Relaxed crystal structures

SrPd3P (P4mm), relaxed in r2SCAN:
{"group": "P4mm", "cell": {"a": 4.393, "c": 4.893}, "sites": [["Sr", "1a", 0, 0, 0], ["Pd", "2c", 0.5, 0, 0.5023], ["Pd", "1b", 0.5, 0.5, 0.1462], ["P", "1b", 0.5, 0.5, 0.6771]]}

SrRhP (P63/mmc), relaxed in r2SCAN:
{"group": "P6_3/mmc", "cell": {"a": 4.009, "c": 9.252}, "sites": [["Sr", "2a", 0, 0, 0], ["Rh", "2c", "1/3", "2/3", 0.25], ["P", "2d", "1/3", "2/3", 0.75]]}

SrPdP (P-6m2), relaxed in PBEsol:
{"group": "P-6m2", "cell": {"a": 4.095, "c": 4.428}, "sites": [["Sr", "1a", 0, 0, 0], ["Pd", "1d", "1/3", "2/3", 0.5], ["P", "1f", "2/3", "1/3", 0.5]]}

SrPt3P (I4mm), relaxed in r2SCAN:
{"group": "I4mm", "cell": {"a": 4.13, "c": 10.724}, "sites": [["Sr", "2a", 0, 0, 0], ["Pt", "4b", 0, 0.5, 0.2581], ["Pt", "2a", 0, 0, 0.5781], ["P", "2a", 0, 0, 0.3681]]}

SrPt3P (I4mm), relaxed in PBEsol:
{"group": "I4mm", "cell": {"a": 4.072, "c": 10.762}, "sites": [["Sr", "2a", 0, 0, 0], ["Pt", "4b", 0, 0.5, 0.2573], ["Pt", "2a", 0, 0, 0.58], ["P", "2a", 0, 0, 0.3711]]}

SrPt2P2 (I4/mmm), relaxed in r2SCAN:
{"group": "I4/mmm", "cell": {"a": 4.303, "c": 9.676}, "sites": [["Sr", "2a", 0, 0, 0], ["Pt", "4d", 0, 0.5, 0.25], ["P", "4e", 0, 0, 0.3787]]}
